Relaxed crystal structures

La2SiO5 (P21/c), relaxed in r2SCAN:
{"group": "P2_1/c", "cell": {"a": 9.306, "b": 7.591, "c": 7.023, "beta": 108.85}, "sites": [["La", "4e", 0.0106, 0.125, 0.233], ["La", "4e", 0.3895, 0.1566, 0.0946], ["Si", "4e", 0.299, 0.5756, 0.0421], ["O", "4e", 0.112, 0.1269, 0.9531], ["O", "4e", 0.1207, 0.6314, 0.9945], ["O", "4e", 0.2916, 0.0724, 0.3674], ["O", "4e", 0.3656, 0.0371, 0.7514], ["O", "4e", 0.4087, 0.7414, 0.053]]}

La2ZrO5 (Pnma), relaxed in r2SCAN:
{"group": "Pnma", "cell": {"a": 11.203, "b": 3.951, "c": 11.934}, "sites": [["La", "4c", 0.1125, 0.25, 0.2232], ["La", "4c", 0.132, 0.25, 0.5632], ["Zr", "4c", 0.1766, 0.25, 0.8838], ["O", "4c", 0.4966, 0.25, 0.1021], ["O", "4c", 0.2305, 0.25, 0.0477], ["O", "4c", 0.2611, 0.25, 0.7335], ["O", "4c", 0.5089, 0.25, 0.6597], ["O", "4c", 0.2626, 0.25, 0.3872]]}

La2ThO5 (R-3m), relaxed in r2SCAN:
{"group": "R-3m", "cell": {"a": 3.945, "c": 28.069}, "sites": [["Th", "3a", 0, 0, 0], ["La", "6c", 0, 0, 0.2203], ["O", "6c", 0, 0, 0.3054], ["O", "6c", 0, 0, 0.0883], ["O", "3b", 0, 0, 0.5]]}

Th2SnO5 (P4/nmm), relaxed in r2SCAN:
{"group": "P4/nmm", "origin": 1, "cell": {"a": 3.947, "c": 16.062}, "sites": [["Th", "2c", 0, 0.5, 0.0874], ["Th", "2c", 0, 0.5, 0.7378], ["Sn", "2c", 0, 0.5, 0.4175], ["O", "2a", 0, 0, 0], ["O", "4f", 0, 0, 0.1748], ["O", "4f", 0, 0, 0.3495]]}

Ba2UO5 (Pnma), relaxed in r2SCAN:
{"group": "Pnma", "cell": {"a": 7.893, "b": 6.033, "c": 11.803}, "sites": [["Ba", "4c", 0.5024, 0.25, 0.7321], ["Ba", "4c", 0.1523, 0.25, 0.4243], ["U", "4c", 0.177, 0.25, 0.0627], ["O", "8d", 0.3434, 0.0035, 0.1104], ["O", "4c", 0.0549, 0.25, 0.2088], ["O", "4c", 0.2802, 0.25, 0.9022], ["O", "4a", 0, 0, 0]]}

Zr2SnO5 (P21), relaxed in r2SCAN:
{"group": "P2_1", "cell": {"a": 6.766, "b": 5.339, "c": 12.117, "beta": 102.75}, "sites": [["Sn", "2a", 0.0803, 0.04, 0.9222], ["Sn", "2a", 0.4077, 0.4734, 0.0946], ["Zr", "2a", 0.7397, 0.0226, 0.2187], ["Zr", "2a", 0.3942, 0.0214, 0.5637], ["Zr", "2a", 0.0632, 0.4318, 0.3896], ["Zr", "2a", 0.7254, 0.4448, 0.7213], ["O", "2a", 0.752, 0.3093, 0.3412], ["O", "2a", 0.412, 0.3043, 0.6813], ["O", "2a", 0.4054, 0.0992, 0.1636], ["O", "2a", 0.0874, 0.1479, 0.5117], ["O", "2a", 0.3104, 0.8141, 0.9015], ["O", "2a", 0.998, 0.7164, 0.2456], ["O", "2a", 0.6345, 0.7299, 0.5963], ["O", "2a", 0.6902, 0.8143, 0.0668], ["O", "2a", 0.3072, 0.7118, 0.4274], ["O", "2a", 0.9631, 0.6982, 0.7552]]}

Zr2SnO5 (P21/c), relaxed in r2SCAN:
{"group": "P2_1/c", "cell": {"a": 15.36, "b": 5.237, "c": 5.346, "beta": 96.21}, "sites": [["Sn", "4e", 0.0909, 0.0282, 0.2804], ["Zr", "4e", 0.2419, 0.962, 0.8336], ["Zr", "4e", 0.4254, 0.0406, 0.2222], ["O", "4e", 0.152, 0.7552, 0.5395], ["O", "4e", 0.1805, 0.2487, 0.5719], ["O", "4e", 0.3115, 0.6709, 0.6828], ["O", "4e", 0.3558, 0.3283, 0.3709], ["O", "4e", 0.4836, 0.7568, 0.4798]]}

Th2SnO5 (P21/m), relaxed in r2SCAN:
{"group": "P2_1/m", "cell": {"a": 6.834, "b": 3.942, "c": 48.138, "beta": 91.61}, "sites": [["Sn", "2e", 0.2173, 0.75, 1.0015], ["Sn", "2e", 0.5404, 0.75, 0.0643], ["Sn", "2e", 0.8244, 0.75, 0.1314], ["Sn", "2e", 0.1073, 0.25, 0.06], ["Sn", "2e", 0.3972, 0.25, 0.1217], ["Th", "2e", 0.6866, 0.25, 0.1952], ["Th", "2e", 0.0339, 0.25, 0.2637], ["Th", "2e", 0.3827, 0.25, 0.3311], ["Th", "2e", 0.7295, 0.25, 0.3987], ["Th", "2e", 0.0766, 0.25, 0.4662], ["Th", "2e", 0.1926, 0.75, 0.1977], ["Th", "2e", 0.5384, 0.75, 0.2636], ["Th", "2e", 0.883, 0.75, 0.3314], ["Th", "2e", 0.2299, 0.75, 0.3987], ["Th", "2e", 0.5766, 0.75, 0.4663], ["O", "2e", 0.089, 0.25, 0.0144], ["O", "2e", 0.2356, 0.75, 0.0471], ["O", "2e", 0.4119, 0.25, 0.0757], ["O", "2e", 0.5346, 0.75, 0.1105], ["O", "2e", 0.6825, 0.25, 0.1438], ["O", "2e", 0.8615, 0.75, 0.1779], ["O", "2e", 0.2019, 0.75, 0.2459], ["O", "2e", 0.5476, 0.75, 0.3141], ["O", "2e", 0.8933, 0.75, 0.3818], ["O", "2e", 0.24, 0.75, 0.4493], ["O", "2e", 0.3467, 0.25, 0.1833], ["O", "2e", 0.6971, 0.25, 0.2473], ["O", "2e", 0.0449, 0.25, 0.3145], ["O", "2e", 0.3928, 0.25, 0.3818], ["O", "2e", 0.7398, 0.25, 0.4493], ["O", "2e", 0.5351, 0.75, 0.2131], ["O", "2e", 0.8757, 0.75, 0.2805], ["O", "2e", 0.2203, 0.75, 0.3481], ["O", "2e", 0.5665, 0.75, 0.4157], ["O", "2e", 0.9133, 0.75, 0.4832], ["O", "2e", 0.0177, 0.25, 0.214], ["O", "2e", 0.3698, 0.25, 0.2807], ["O", "2e", 0.7189, 0.25, 0.3482], ["O", "2e", 0.0663, 0.25, 0.4157], ["O", "2e", 0.4132, 0.25, 0.4832]]}

Al2SiO5 (Pnnm), relaxed in r2SCAN:
{"group": "Pnnm", "cell": {"a": 7.791, "b": 7.896, "c": 5.558}, "sites": [["Al", "4e", 0, 0, 0.2418], ["Al", "4g", 0.3703, 0.1388, 0.5], ["Si", "4g", 0.2462, 0.2516, 0], ["O", "4g", 0.4227, 0.3629, 0.5], ["O", "4g", 0.4247, 0.3624, 0], ["O", "4g", 0.1029, 0.4001, 0], ["O", "8h", 0.2298, 0.1334, 0.2396]]}

Th2SnO5 (P4/nmm), relaxed in r2SCAN:
{"group": "P4/nmm", "origin": 1, "cell": {"a": 3.943, "c": 32.124}, "sites": [["Th", "2c", 0, 0.5, 0.0437], ["Th", "2c", 0, 0.5, 0.8688], ["Th", "2c", 0, 0.5, 0.2186], ["Th", "2c", 0, 0.5, 0.6939], ["Sn", "2c", 0, 0.5, 0.3838], ["Sn", "2c", 0, 0.5, 0.5343], ["O", "2a", 0, 0, 0], ["O", "2b", 0, 0, 0.5], ["O", "4f", 0, 0, 0.0874], ["O", "4f", 0, 0, 0.1749], ["O", "4f", 0, 0, 0.2623], ["O", "4f", 0, 0, 0.3497]]}

Th2SnO5 (P-3m1), relaxed in r2SCAN:
{"group": "P-3m1", "cell": {"a": 3.946, "c": 18.562}, "sites": [["Th", "2d", "1/3", "2/3", 0.0874], ["Th", "2c", 0, 0, 0.2626], ["Sn", "2d", "1/3", "2/3", 0.5774], ["O", "2d", "1/3", "2/3", 0.9564], ["O", "2c", 0, 0, 0.1311], ["O", "2d", "1/3", "2/3", 0.2188], ["O", "2d", "1/3", "2/3", 0.6936], ["O", "2c", 0, 0, 0.3924]]}
